Relaxed point defects in In7As5Te3 (R3m)

Each is one defect in a periodic cell, named by the atoms that it adds and removes. Nearby atoms may have rearranged, and its site needn't be the most stable one. Unless it was free, the lattice is the bulk crystal's, which may come from another functional.

One Te vacancy (As20In28Te11, charge +2), relaxed in r2SCAN+rVV10:
59
Lattice="0 9.971 7.0674 8.6351 -4.9855 7.0674 8.6351 4.9855 -7.0674" pbc="T T T"
As 8.631 4.997 -4.802
In 8.632 2.66 -3.65
In 10.616 6.164 -3.603
In 6.638 6.109 -3.537
As 4.339 2.479 -0.913
As 12.893 2.468 -0.927
As 8.647 9.962 -0.902
Te 8.632 2.258 -0.833
Te 11.065 6.349 -0.819
Te 6.197 6.43 -0.748
In 4.28 0.025 0.066
In 12.918 -0.006 0.09
In 2.255 3.682 0.141
In 10.813 3.731 0.112
In 6.435 3.756 0.065
In 8.665 7.526 0.101
In 6.54 11.179 0.112
In 10.766 11.165 0.101
In 15.022 3.277 0.28
As 8.726 -0.052 2.231
As 12.952 7.481 2.244
As 4.308 7.475 2.266
As 4.282 0.034 2.715
As 12.976 0.032 2.714
As 2.185 3.723 2.74
As 10.816 3.736 2.722
As 6.428 3.753 2.714
As 8.638 7.515 2.719
As 6.497 11.206 2.725
As 10.764 11.197 2.719
As 15.06 3.73 2.805
In 6.617 1.165 3.018
In 8.637 -2.371 3.391
In 10.688 1.186 3.394
In 6.331 8.644 3.419
In 10.939 8.641 3.44
In 8.638 4.989 3.454
In 4.288 5.173 3.464
In 12.913 5.193 3.452
In 2.347 8.643 3.53
In 14.913 8.657 3.456
As 8.623 5.046 6.139
Te 8.684 -2.717 6.207
Te 11.009 1.316 6.21
Te 4.353 4.691 6.248
Te 12.955 4.744 6.248
Te 6.678 8.844 6.237
Te 15.322 8.843 6.252
Te 1.845 8.864 6.32
Te 10.484 8.9 6.259
In 6.493 6.219 7.181
In 10.78 6.259 7.156
In 8.984 2.798 7.35
As 6.491 6.215 9.791
As 10.779 6.192 9.78
As 8.616 2.539 9.874
In 4.317 7.473 10.523
In 12.947 7.481 10.548
In 8.653 -0.012 10.564

One Te vacancy (As20In28Te11, charge -2), loosely relaxed in r2SCAN+rVV10:
59
Lattice="0 9.971 7.0674 8.6351 -4.9855 7.0674 8.6351 4.9855 -7.0674" pbc="T T T"
As 8.744 4.961 -4.796
In 6.707 6.161 -3.652
In 8.668 2.637 -3.628
In 10.78 6.109 -3.618
In 12.965 2.518 -3.482
As 4.251 2.454 -0.856
As 8.66 9.96 -0.929
Te 8.581 2.241 -0.808
As 13.079 2.538 -0.838
Te 11.048 6.282 -0.785
Te 6.206 6.38 -0.807
In 13.021 0.059 0.052
In 10.873 3.596 0.111
In 2.079 3.677 0.083
In 6.37 3.713 0.123
In 8.655 7.492 0.055
In 6.559 11.191 0.102
In 10.764 11.169 0.111
In 4.373 0.034 0.223
As 8.678 -0.009 2.314
As 4.335 7.433 2.268
As 12.971 7.373 2.31
As 15.086 3.685 2.609
As 13.064 -0.039 2.684
As 2.152 3.701 2.727
As 10.808 3.689 2.745
As 8.676 7.539 2.687
As 6.508 11.195 2.729
As 10.811 11.183 2.735
As 6.461 3.717 2.752
As 4.551 0.092 2.887
In 2.214 8.543 3.339
In 10.775 1.094 3.429
In 4.296 5.105 3.432
In 6.352 8.618 3.424
In 8.635 5.031 3.502
In 13.002 5.039 3.503
In 11.001 8.609 3.489
In 4.296 12.408 3.527
In 8.601 -2.326 3.556
In 6.982 1.297 3.857
Te 11.038 1.357 6.249
As 8.626 4.886 6.164
Te 1.957 8.848 6.247
Te 15.402 8.823 6.175
Te 4.347 4.685 6.253
Te 12.94 4.755 6.335
Te 6.708 8.809 6.251
Te 10.54 8.877 6.312
Te 8.227 -2.262 6.351
In 8.278 2.181 6.528
In 5.938 -0.129 7.126
In 6.562 6.157 7.176
In 10.684 6.189 7.212
As 8.596 2.409 9.39
As 6.49 6.197 9.797
As 10.712 6.176 9.845
In 6.422 3.583 10.397
In 8.561 0 10.506

One Te vacancy (As20In28Te11, charge -1, atomic moments summing to 0.6 μB), relaxed in r2SCAN+rVV10:
59
Lattice="0 9.971 7.0674 8.6351 -4.9855 7.0674 8.6351 4.9855 -7.0674" pbc="T T T"
As 8.696 4.97 -4.793
In 8.663 2.643 -3.627
In 6.673 6.136 -3.617
In 10.715 6.146 -3.624
As 4.331 2.477 -0.894
As 8.665 9.988 -0.891
Te 8.67 2.242 -0.807
As 13.095 2.613 -0.843
Te 11.035 6.345 -0.805
Te 6.205 6.4 -0.789
In 13.014 0.102 0.072
In 2.209 3.704 0.098
In 6.45 3.72 0.091
In 10.895 3.697 0.124
In 8.642 7.532 0.098
In 6.536 11.192 0.106
In 10.796 11.198 0.11
In 4.365 0.05 0.175
As 12.968 7.441 2.271
As 4.318 7.462 2.256
As 8.604 0.034 2.378
As 13.001 0.012 2.704
As 2.148 3.732 2.73
As 10.789 3.728 2.744
As 15.085 3.704 2.724
As 6.45 3.76 2.716
As 8.652 7.554 2.725
As 6.503 11.207 2.73
As 10.824 11.219 2.739
As 4.462 0.119 2.839
In 4.294 5.139 3.428
In 12.957 5.116 3.442
In 6.317 8.64 3.443
In 15.022 8.602 3.378
In 8.626 -2.338 3.474
In 10.713 1.146 3.454
In 8.612 5.036 3.54
In 10.984 8.643 3.455
In 4.355 -2.43 3.558
In 6.793 1.321 3.786
Te 4.356 4.705 6.242
As 8.584 4.765 6.185
Te 15.369 8.833 6.207
Te 1.944 8.862 6.239
Te 8.566 -2.674 6.297
Te 10.801 1.385 6.286
Te 12.959 4.734 6.264
Te 6.721 8.821 6.258
Te 10.575 8.855 6.282
In 7.999 2.003 6.667
In 10.677 6.125 7.146
In 6.537 -0.793 7.152
In 6.581 6.161 7.163
As 8.555 2.447 9.457
As 6.491 6.214 9.79
As 10.736 6.187 9.777
In 10.836 3.585 10.4
In 8.589 0.048 10.555
In 12.929 7.453 10.553

One As vacancy (As19In28Te12, charge -3), relaxed in r2SCAN+rVV10:
59
Lattice="0 9.971 7.0674 8.6351 -4.9855 7.0674 8.6351 4.9855 -7.0674" pbc="T T T"
In 10.177 5.956 -3.869
In 8.56 3.152 -3.85
In 7.141 5.848 -3.657
In 12.859 2.548 -3.596
Te 8.652 2.287 -0.923
As 4.347 2.486 -0.904
As 12.963 2.485 -0.887
Te 10.974 6.308 -0.941
As 8.656 9.946 -0.904
Te 6.256 6.358 -0.814
In 6.48 3.717 0.114
In 10.829 3.716 0.103
In 8.659 7.482 0.113
In 4.319 0.063 0.179
In 12.926 0.056 0.184
In 2.264 3.72 0.166
In 15.047 3.734 0.184
In 6.544 11.133 0.165
In 10.736 11.187 0.18
As 4.306 7.484 2.208
As 8.635 -0.019 2.286
As 12.966 7.491 2.28
As 6.451 3.696 2.744
As 10.828 3.72 2.732
As 8.661 7.521 2.743
As 4.2 0.122 2.793
As 13.097 0.086 2.792
As 15.106 3.575 2.791
As 2.207 3.698 2.77
As 6.532 11.193 2.769
As 10.63 11.258 2.794
In 6.592 1.106 3.449
In 10.715 1.109 3.368
In 13.032 5.127 3.363
In 4.304 5.166 3.392
In 6.313 8.643 3.392
In 10.973 8.696 3.449
In 8.627 -2.336 3.475
In 8.633 4.986 3.483
In 2.327 8.627 3.489
In 14.971 8.653 3.471
Te 10.997 1.357 6.214
Te 4.32 4.778 6.229
Te 12.956 4.756 6.208
As 8.645 4.978 6.18
Te 6.66 8.822 6.23
Te 8.649 -2.721 6.317
Te 6.196 1.405 6.289
Te 15.317 8.825 6.314
Te 1.893 8.881 6.331
Te 10.517 8.886 6.29
In 8.627 2.522 7.173
In 6.536 6.195 7.21
In 10.763 6.222 7.174
As 8.637 2.538 9.805
As 6.453 6.246 9.838
As 10.755 6.208 9.806
In 8.625 -0.021 10.516
In 12.964 7.498 10.517

One As vacancy (As19In28Te12, charge +1), relaxed in r2SCAN+rVV10:
59
Lattice="0 9.971 7.0674 8.6351 -4.9855 7.0674 8.6351 4.9855 -7.0674" pbc="T T T"
In 8.608 2.95 -3.634
In 6.831 6.025 -3.647
In 10.391 6.031 -3.635
Te 8.649 2.293 -0.854
As 4.341 2.473 -0.916
As 12.976 2.478 -0.915
Te 10.973 6.32 -0.854
Te 6.262 6.353 -0.867
As 8.661 9.959 -0.915
In 4.281 0.039 0.107
In 12.97 0.03 0.062
In 2.228 3.68 0.086
In 6.421 3.709 0.13
In 10.889 3.684 0.144
In 15.094 3.707 0.06
In 8.631 7.539 0.128
In 6.562 11.189 0.089
In 10.74 11.226 0.108
As 8.639 0.041 2.285
As 4.303 7.485 2.344
As 12.916 7.451 2.288
As 13.069 0.011 2.688
As 4.195 0.058 2.73
As 2.144 3.641 2.709
As 15.161 3.63 2.687
As 6.439 3.722 2.748
As 8.629 7.517 2.746
As 6.556 11.281 2.711
As 10.677 11.293 2.732
As 10.833 3.715 2.752
In 8.631 -2.332 3.396
In 10.734 1.147 3.444
In 13.009 5.082 3.445
In 14.97 8.645 3.393
In 6.56 1.157 3.493
In 8.638 4.983 3.512
In 4.301 5.119 3.485
In 2.277 8.656 3.48
In 6.351 8.672 3.483
In 10.91 8.694 3.494
Te 8.656 -2.767 6.234
As 8.653 4.974 6.176
Te 15.359 8.844 6.231
Te 11.042 1.345 6.268
Te 6.166 1.408 6.334
Te 4.3 4.723 6.302
Te 12.993 4.722 6.27
Te 1.844 8.905 6.307
Te 6.693 8.87 6.3
Te 10.498 8.91 6.335
In 8.638 2.513 7.139
In 10.777 6.217 7.14
In 6.535 6.198 7.16
As 8.637 2.521 9.765
As 6.471 6.234 9.778
As 10.768 6.215 9.766
In 8.649 0 10.543
In 4.278 7.498 10.539
In 12.958 7.464 10.542

One As vacancy (As19In28Te12, charge -1), relaxed in r2SCAN+rVV10:
59
Lattice="0 9.971 7.0674 8.6351 -4.9855 7.0674 8.6351 4.9855 -7.0674" pbc="T T T"
In 8.805 3.173 -3.742
In 10.37 5.739 -3.749
In 6.91 5.94 -3.616
Te 8.64 2.358 -0.956
As 4.346 2.479 -0.918
As 12.964 2.485 -0.908
Te 10.923 6.3 -0.948
As 8.662 9.955 -0.916
Te 6.162 6.411 -0.739
In 4.322 0.05 0.128
In 2.225 3.665 0.113
In 10.862 3.701 0.131
In 6.433 3.755 0.108
In 8.599 7.508 0.102
In 6.573 11.197 0.113
In 10.746 11.196 0.141
In 12.929 0.06 0.153
In 15.047 3.722 0.157
As 8.616 0.007 2.275
As 4.308 7.484 2.328
As 12.935 7.484 2.278
As 4.297 0.054 2.744
As 2.101 3.507 2.73
As 6.442 3.696 2.734
As 10.808 3.731 2.749
As 8.659 7.531 2.727
As 6.645 11.388 2.73
As 13.003 0.084 2.766
As 15.073 3.616 2.772
As 10.702 11.242 2.758
In 8.644 -2.339 3.423
In 10.666 1.139 3.414
In 4.267 5.072 3.424
In 12.994 5.135 3.416
In 14.982 8.633 3.422
In 6.38 8.727 3.418
In 6.617 1.143 3.493
In 8.615 4.999 3.493
In 2.298 8.64 3.516
In 10.951 8.674 3.481
Te 4.306 4.738 6.25
As 8.653 4.973 6.173
Te 6.694 8.856 6.242
Te 8.617 -2.74 6.262
Te 10.998 1.336 6.257
Te 6.174 1.407 6.317
Te 12.978 4.76 6.26
Te 10.502 8.901 6.306
Te 15.315 8.864 6.262
Te 1.867 8.896 6.351
In 8.624 2.519 7.168
In 6.533 6.199 7.152
In 10.765 6.227 7.166
As 8.651 2.499 9.797
As 6.497 6.215 9.775
As 10.787 6.206 9.795
In 8.611 -0.053 10.525
In 4.299 7.483 10.528
In 12.977 7.518 10.522

One As vacancy (As19In28Te12, charge -2, atomic moments summing to 0.6 μB), relaxed in r2SCAN+rVV10:
59
Lattice="0 9.971 7.0674 8.6351 -4.9855 7.0674 8.6351 4.9855 -7.0674" pbc="T T T"
In 8.675 3.159 -3.83
In 10.23 5.856 -3.836
In 7.018 5.918 -3.613
Te 8.645 2.328 -0.967
Te 10.941 6.3 -0.971
As 4.35 2.478 -0.91
As 12.967 2.482 -0.897
As 8.665 9.948 -0.911
Te 6.198 6.391 -0.751
In 2.251 3.703 0.13
In 6.462 3.732 0.107
In 10.843 3.709 0.101
In 8.635 7.491 0.106
In 6.555 11.153 0.13
In 4.322 0.054 0.165
In 12.936 0.056 0.172
In 15.051 3.725 0.171
In 10.747 11.187 0.165
As 8.627 -0.006 2.284
As 4.311 7.482 2.279
As 12.953 7.488 2.281
As 2.158 3.62 2.74
As 6.452 3.691 2.737
As 10.818 3.724 2.725
As 8.666 7.522 2.736
As 6.576 11.276 2.74
As 4.233 0.1 2.781
As 13.057 0.081 2.784
As 15.093 3.608 2.784
As 10.667 11.239 2.781
In 8.633 -2.34 3.449
In 10.695 1.126 3.39
In 4.293 5.114 3.411
In 13.007 5.131 3.388
In 6.354 8.68 3.411
In 14.977 8.65 3.449
In 6.601 1.118 3.474
In 8.627 4.989 3.488
In 2.318 8.633 3.513
In 10.968 8.679 3.475
Te 11.001 1.357 6.233
Te 4.316 4.747 6.241
Te 12.96 4.752 6.23
As 8.647 4.976 6.176
Te 6.684 8.844 6.242
Te 8.639 -2.731 6.292
Te 6.188 1.403 6.308
Te 15.32 8.837 6.293
Te 1.88 8.886 6.348
Te 10.514 8.895 6.309
In 8.627 2.522 7.173
In 6.533 6.198 7.181
In 10.762 6.223 7.172
As 8.646 2.53 9.802
As 6.468 6.237 9.808
As 10.768 6.203 9.802
In 8.624 -0.024 10.521
In 4.252 7.517 10.535
In 12.967 7.5 10.523

One In vacancy (As20In27Te12, charge -3), loosely relaxed in r2SCAN+rVV10:
59
Lattice="0 9.971 7.0674 8.6351 -4.9855 7.0674 8.6351 4.9855 -7.0674" pbc="T T T"
As 8.661 4.991 -4.754
In 8.627 2.659 -3.617
In 6.616 6.148 -3.609
In 4.283 2.511 -3.362
As 12.986 2.494 -0.894
As 8.645 9.965 -0.901
Te 8.59 2.297 -0.797
Te 6.19 6.398 -0.774
Te 11.014 6.353 -0.823
As 3.913 2.725 -0.718
In 12.948 0.045 0.112
In 4.26 0.234 0.068
In 6.248 3.664 0.068
In 10.857 3.704 0.097
In 8.624 7.507 0.09
In 6.521 11.196 0.117
In 10.763 11.211 0.09
As 8.662 -0.014 2.3
As 2.203 3.713 2.312
As 4.326 7.453 2.314
As 12.98 7.463 2.312
As 4.315 0.041 2.711
As 12.948 0.02 2.729
As 6.44 3.718 2.711
As 10.816 3.717 2.719
As 15.142 3.714 2.689
As 8.642 7.516 2.724
As 10.764 11.19 2.725
As 6.455 11.231 2.755
In 2.041 1.319 3.382
In 4.196 5.051 3.38
In 12.993 5.1 3.419
In 15.032 8.635 3.422
In 8.644 -2.325 3.541
In 6.632 1.155 3.462
In 10.652 1.157 3.545
In 0.154 4.896 3.458
In 8.622 4.979 3.489
In 2.298 8.643 3.457
In 10.956 8.629 3.479
In 6.328 8.65 3.45
Te 4.325 4.735 6.243
As 8.645 4.954 6.173
Te 8.825 -2.637 6.274
Te 11.02 1.172 6.276
Te 6.232 1.384 6.301
Te 12.96 4.723 6.252
Te 1.865 8.886 6.291
Te 6.62 8.867 6.27
Te 10.502 8.89 6.301
Te 15.342 8.859 6.254
In 6.576 -1.333 7.108
In 8.754 2.448 7.107
In 6.536 6.201 7.164
In 10.752 6.206 7.177
As 8.667 2.477 9.756
As 6.507 6.226 9.787
As 10.775 6.223 9.794
In 4.315 7.491 10.557

One In vacancy (As20In27Te12, charge -2, atomic moments summing to 0.6 μB), loosely relaxed in r2SCAN+rVV10:
59
Lattice="0 9.971 7.0674 8.6351 -4.9855 7.0674 8.6351 4.9855 -7.0674" pbc="T T T"
As 8.655 5.013 -4.774
In 8.634 2.677 -3.631
In 6.617 6.149 -3.601
In 4.309 2.498 -3.37
As 13.002 2.48 -0.894
As 8.65 9.962 -0.903
Te 8.61 2.294 -0.81
Te 10.986 6.344 -0.8
Te 6.154 6.393 -0.777
As 3.973 2.691 -0.731
In 12.941 0.03 0.115
In 4.279 0.203 0.072
In 6.282 3.669 0.072
In 10.871 3.693 0.118
In 15.171 3.701 0.052
In 8.597 7.507 0.098
In 6.541 11.18 0.124
In 10.749 11.236 0.098
As 8.626 0.004 2.24
As 4.305 7.449 2.295
As 12.974 7.465 2.296
As 2.228 3.701 2.385
As 4.312 0.035 2.712
As 12.956 0.007 2.73
As 6.443 3.725 2.713
As 15.15 3.717 2.696
As 8.636 7.512 2.727
As 10.765 11.198 2.727
As 10.833 3.713 2.752
As 6.472 11.221 2.751
In 2.039 1.296 3.407
In 4.217 5.067 3.408
In 13.01 5.112 3.422
In 6.317 8.636 3.438
In 15.028 8.612 3.422
In 8.656 -2.31 3.474
In 10.644 1.136 3.474
In 6.618 1.163 3.457
In 0.162 4.894 3.464
In 8.624 4.976 3.484
In 2.3 8.645 3.465
In 10.954 8.631 3.469
As 8.669 4.948 6.172
Te 15.336 8.859 6.25
Te 9.028 -2.254 6.27
Te 10.782 0.789 6.27
Te 6.177 1.418 6.29
Te 12.948 4.724 6.25
Te 4.318 4.764 6.268
Te 6.637 8.846 6.259
Te 1.856 8.922 6.29
Te 10.492 8.897 6.291
In 8.696 2.461 7.12
In 6.555 6.189 7.187
In 10.761 6.225 7.181
As 8.673 2.471 9.762
As 6.517 6.212 9.821
As 10.791 6.226 9.797
In 4.319 7.492 10.553

One interstitial Te atom (As20In28Te13, charge -2), loosely relaxed in r2SCAN+rVV10:
61
Lattice="0 9.971 7.0674 8.6351 -4.9855 7.0674 8.6351 4.9855 -7.0674" pbc="T T T"
As 8.548 5.09 -4.955
In 8.626 2.783 -3.761
In 10.491 6.201 -3.662
In 6.617 6.19 -3.598
Te 8.722 2.43 -0.984
As 4.328 2.51 -0.905
As 12.939 2.545 -0.896
Te 11.003 6.498 -0.902
As 8.651 10.026 -0.914
Te 6.241 6.407 -0.769
In 4.262 0.077 0.127
In 6.463 3.71 0.099
In 15.084 3.698 0.136
In 10.914 3.906 0.145
In 8.63 7.595 0.121
In 10.799 11.204 0.078
In 6.538 11.27 0.068
In 12.79 0.157 0.248
In 2.243 3.739 0.196
As 7.714 -0.691 2.028
Te 9.407 1.368 2.084
As 4.28 7.462 2.139
As 12.929 7.639 2.218
As 4.1 0.055 2.742
As 6.493 3.712 2.728
As 10.961 3.755 2.744
As 8.596 7.541 2.73
As 6.589 11.164 2.665
As 10.762 11.241 2.695
As 2.183 3.772 2.8
As 15.07 3.787 2.754
As 12.974 0.061 2.855
In 12.962 5.333 3.35
In 6.445 1.113 3.435
In 8.755 4.991 3.425
In 4.377 5.165 3.375
In 2.298 8.595 3.413
In 6.23 8.619 3.415
In 14.875 8.792 3.444
In 4.457 12.458 3.444
In 10.887 8.686 3.464
In 8.942 -2.286 3.704
In 10.571 0.013 4.168
As 8.661 5.016 6.138
Te 13.001 4.826 6.157
Te 4.425 4.851 6.205
Te 1.878 8.873 6.236
Te 6.649 8.936 6.18
Te 6.285 1.378 6.27
Te 10.459 8.896 6.292
Te 15.17 8.937 6.267
Te 8.668 -2.846 6.497
Te 11.135 1.487 6.553
In 8.646 2.6 7.216
In 10.771 6.225 7.158
In 6.62 6.298 7.23
As 8.549 2.608 9.837
As 10.887 6.163 9.773
As 6.61 6.333 9.854
In 8.62 0.072 10.547
In 4.33 7.487 10.543

One interstitial Te atom (As20In28Te13, charge -1, atomic moments summing to 0.5 μB), loosely relaxed in r2SCAN+rVV10:
61
Lattice="0 9.971 7.0674 8.6351 -4.9855 7.0674 8.6351 4.9855 -7.0674" pbc="T T T"
As 8.501 5.117 -4.936
In 8.634 2.775 -3.818
In 10.48 6.184 -3.659
In 6.592 6.215 -3.541
Te 8.712 2.476 -1.033
As 4.341 2.505 -0.904
As 12.951 2.537 -0.892
Te 11.005 6.49 -0.901
As 8.661 10.019 -0.914
Te 6.206 6.42 -0.729
In 6.54 11.256 0.043
In 4.266 0.072 0.121
In 6.463 3.715 0.102
In 15.077 3.707 0.144
In 10.921 3.9 0.135
In 8.631 7.586 0.107
In 10.8 11.209 0.078
In 12.798 0.13 0.205
In 2.29 3.727 0.243
Te 9.361 1.387 2.019
As 7.669 -0.673 2.113
As 4.268 7.456 2.183
As 12.918 7.65 2.224
As 6.6 11.145 2.641
As 4.108 0.07 2.737
As 6.499 3.722 2.736
As 10.971 3.742 2.738
As 8.627 7.523 2.716
As 10.783 11.257 2.694
As 13.005 -0.016 2.817
As 2.195 3.763 2.831
As 15.061 3.789 2.762
In 8.771 4.982 3.431
In 4.388 5.161 3.419
In 12.951 5.345 3.358
In 6.277 8.601 3.374
In 14.894 8.756 3.445
In 4.345 -2.459 3.488
In 6.415 1.163 3.514
In 2.298 8.597 3.459
In 10.886 8.709 3.475
In 4.472 12.404 3.457
In 8.895 -2.36 3.667
In 10.627 0.142 4.042
As 8.67 5.012 6.14
Te 4.432 4.849 6.237
Te 12.988 4.822 6.162
Te 6.641 8.925 6.152
Te 6.231 1.406 6.33
Te 1.86 8.888 6.27
Te 10.44 8.903 6.296
Te 15.19 8.931 6.261
Te 8.7 -2.774 6.452
Te 11.09 1.44 6.491
In 8.625 2.602 7.216
In 10.772 6.233 7.154
In 6.632 6.304 7.218
As 8.569 2.594 9.834
As 10.893 6.159 9.775
As 6.598 6.307 9.845
In 8.622 0.059 10.55

One interstitial As atom (As21In28Te12, charge +1), loosely relaxed in r2SCAN+rVV10:
61
Lattice="0 9.971 7.0674 8.6351 -4.9855 7.0674 8.6351 4.9855 -7.0674" pbc="T T T"
As 8.599 5.007 -4.798
In 8.645 2.675 -3.675
In 10.642 6.135 -3.676
In 6.605 6.159 -3.597
As 12.929 2.505 -0.962
Te 8.623 2.219 -0.864
As 4.283 2.497 -0.949
Te 11.025 6.361 -0.863
As 8.634 10.005 -0.946
Te 6.188 6.407 -0.755
In 4.181 0.048 0.038
In 2.171 3.711 -0.007
In 6.408 3.708 0.023
In 10.796 3.729 0.021
In 8.639 7.558 0.024
In 6.518 11.221 -0.009
In 10.713 11.321 0.036
In 12.902 0.096 0.075
In 15 3.738 0.074
As 8.711 0.001 2.249
As 12.99 7.413 2.254
As 2.087 3.693 2.606
As 6.506 3.652 2.65
As 6.482 11.311 2.602
As 4.316 0.039 2.661
As 12.956 0.051 2.691
As 10.828 3.718 2.656
As 15.071 3.711 2.691
As 8.729 7.495 2.65
As 10.76 11.202 2.661
In 8.622 -2.347 3.356
In 6.655 1.098 3.402
In 8.652 4.974 3.421
In 11.013 8.648 3.406
In 14.979 8.661 3.366
In 10.683 1.194 3.454
In 12.944 5.106 3.452
As 4.481 7.391 3.542
In 6.709 8.894 3.546
In 4.292 4.712 3.556
In 2.142 8.733 3.61
As 4.741 7.266 5.975
As 8.767 4.905 6.075
Te 8.563 -2.686 6.176
Te 6.2 1.414 6.222
Te 10.511 8.882 6.225
Te 15.253 8.885 6.181
Te 11.075 1.392 6.285
Te 12.969 4.678 6.282
Te 4.038 4.323 6.361
Te 1.543 9.081 6.369
Te 6.891 9.3 6.354
In 8.642 2.48 7.118
In 6.69 6.035 7.066
In 10.802 6.233 7.118
As 8.64 2.516 9.736
As 6.479 6.226 9.672
As 10.775 6.215 9.736
In 8.599 0.006 10.542
In 4.297 7.49 10.496
In 12.927 7.509 10.539

One interstitial As atom (As21In28Te12, charge +3), relaxed in r2SCAN+rVV10:
61
Lattice="0 9.971 7.0674 8.6351 -4.9855 7.0674 8.6351 4.9855 -7.0674" pbc="T T T"
As 8.644 4.98 -4.821
In 8.639 2.7 -3.607
In 6.626 6.146 -3.632
In 10.615 6.125 -3.607
As 12.964 2.487 -0.912
As 4.331 2.571 -0.92
As 8.575 9.922 -0.921
Te 8.649 2.212 -0.827
Te 6.18 6.405 -0.788
Te 11.045 6.36 -0.828
In 6.489 3.752 0.034
In 8.633 7.464 0.034
In 12.942 0.056 0.095
In 2.179 3.729 0.055
In 10.861 3.7 0.1
In 15.058 3.721 0.095
In 6.495 11.205 0.055
In 4.345 0.271 0.259
In 10.575 11.058 0.258
As 8.649 0.002 2.236
As 12.959 7.466 2.238
As 12.964 0.036 2.709
As 2.099 3.679 2.669
As 6.546 3.654 2.654
As 10.825 3.721 2.713
As 15.087 3.711 2.709
As 8.747 7.46 2.654
As 6.499 11.299 2.669
As 4.324 0.062 2.82
As 4.31 7.484 2.762
As 10.745 11.181 2.82
In 4.333 4.832 3.3
In 6.622 8.788 3.302
In 10.67 1.166 3.423
In 12.961 5.132 3.423
In 8.61 -2.281 3.458
In 6.674 1.123 3.501
In 8.653 4.975 3.489
In 11.002 8.617 3.502
In 14.918 8.641 3.459
As 4.304 7.487 5.298
As 8.719 4.937 6.143
Te 8.64 -2.746 6.236
Te 15.334 8.847 6.238
Te 6.178 1.424 6.281
Te 11.054 1.38 6.256
Te 12.965 4.696 6.255
Te 4.313 4.776 6.27
Te 2.01 8.812 6.264
Te 6.655 8.833 6.272
Te 10.49 8.898 6.28
In 8.635 2.48 7.102
In 10.804 6.243 7.102
In 6.715 6.093 7.308
As 8.537 2.489 9.723
As 10.748 6.321 9.724
As 6.494 6.222 9.873
In 10.659 3.819 10.345
In 8.613 0 10.557
In 4.296 7.491 10.556
In 12.943 7.498 10.558

One interstitial As atom (As21In28Te12, charge -1), loosely relaxed in r2SCAN+rVV10:
61
Lattice="0 9.971 7.0674 8.6351 -4.9855 7.0674 8.6351 4.9855 -7.0674" pbc="T T T"
As 8.614 5.001 -4.816
In 8.626 2.683 -3.628
In 6.599 6.158 -3.644
In 10.623 6.154 -3.624
In 12.926 2.509 -3.539
As 4.327 2.453 -0.866
As 12.969 2.482 -0.865
As 8.671 9.982 -0.871
Te 8.675 2.247 -0.826
Te 11.03 6.316 -0.824
Te 6.252 6.362 -0.818
In 4.278 -0.031 0.112
In 12.928 0.037 0.137
In 6.454 3.693 0.069
In 15.067 3.743 0.132
In 8.668 7.519 0.062
In 6.547 11.166 0.14
In 10.798 11.262 0.108
In 2.248 3.71 0.154
In 10.869 3.694 0.167
As 4.184 7.519 1.761
As 8.618 -0.023 2.201
As 12.962 7.49 2.218
As 4.271 0.042 2.746
As 6.497 3.686 2.686
As 15.049 3.74 2.747
As 8.697 7.486 2.676
As 10.739 11.233 2.743
As 12.914 0.057 2.75
As 2.165 3.749 2.773
As 10.835 3.712 2.773
As 6.471 11.23 2.757
In 4.383 5.136 3.239
In 6.388 8.619 3.175
In 8.618 -2.33 3.429
In 6.602 1.114 3.43
In 2.365 8.608 3.448
In 10.972 8.68 3.435
In 14.959 8.651 3.438
In 12.913 -2.46 3.529
In 10.552 1.142 3.531
In 8.649 4.979 3.515
In 17.228 5.004 3.526
In 12.927 5.229 3.524
As 4.665 7.341 4.563
As 8.621 4.991 6.197
Te 8.655 -2.681 6.258
Te 6.238 1.412 6.259
Te 11.066 1.383 6.324
Te 12.97 4.693 6.319
Te 15.291 8.815 6.261
Te 10.53 8.852 6.261
Te 1.715 8.975 6.395
Te 4.301 4.571 6.581
Te 6.827 8.925 6.608
In 8.652 2.546 7.2
In 6.488 6.211 7.211
In 10.752 6.194 7.195
As 8.641 2.536 9.823
As 6.48 6.223 9.848
As 10.762 6.205 9.818

One interstitial As atom (As21In28Te12, charge -3), loosely relaxed in r2SCAN+rVV10:
61
Lattice="0 9.971 7.0674 8.6351 -4.9855 7.0674 8.6351 4.9855 -7.0674" pbc="T T T"
As 8.69 5.197 -4.91
In 6.633 6.161 -3.612
In 10.704 6.276 -3.594
In 9.3 3.194 -3.363
Te 7.873 1.55 -1.653
In 10.702 3.763 -1.013
As 13.047 2.492 -0.896
As 8.556 9.985 -0.85
As 4.451 2.554 -0.776
Te 6.318 6.287 -0.762
Te 11.122 6.551 -0.777
In 2.253 3.63 0.14
In 10.7 11.193 0.101
In 4.347 0.093 0.16
In 12.923 0.093 0.169
In 15.108 3.7 0.173
In 8.674 7.539 0.152
In 6.346 11.085 0.18
In 6.763 3.665 0.263
As 9.151 2.544 0.647
As 8.661 0.067 2.315
As 4.265 7.473 2.303
As 12.889 7.547 2.336
As 10.698 3.698 2.562
As 2.157 3.822 2.745
As 10.832 11.223 2.687
As 4.337 0.001 2.787
As 12.961 -0.009 2.796
As 14.991 3.757 2.787
As 8.597 7.463 2.787
As 6.624 11.207 2.766
As 6.357 3.779 2.889
In 12.754 5.157 3.363
In 6.284 8.674 3.4
In 6.614 1.205 3.506
In 10.694 1.249 3.509
In 4.265 5.205 3.536
In 14.934 8.603 3.53
In 2.286 8.676 3.499
In 10.849 8.693 3.523
In 8.64 -2.24 3.56
In 8.638 4.917 3.627
In 17.201 4.971 3.559
In 4.415 12.384 3.582
Te 12.827 4.707 6.148
Te 8.651 -2.828 6.349
Te 11.013 1.297 6.32
Te 4.235 4.646 6.311
As 8.634 4.976 6.286
Te 6.6 8.65 6.294
Te 15.265 8.767 6.326
Te 1.909 8.894 6.328
Te 6.251 1.383 6.353
Te 10.483 8.922 6.367
In 8.669 2.526 7.24
In 6.434 6.064 7.251
In 10.744 6.249 7.255
As 6.621 6.14 9.846
As 8.618 2.514 9.863
As 10.778 6.253 9.88
In 4.442 7.383 10.569
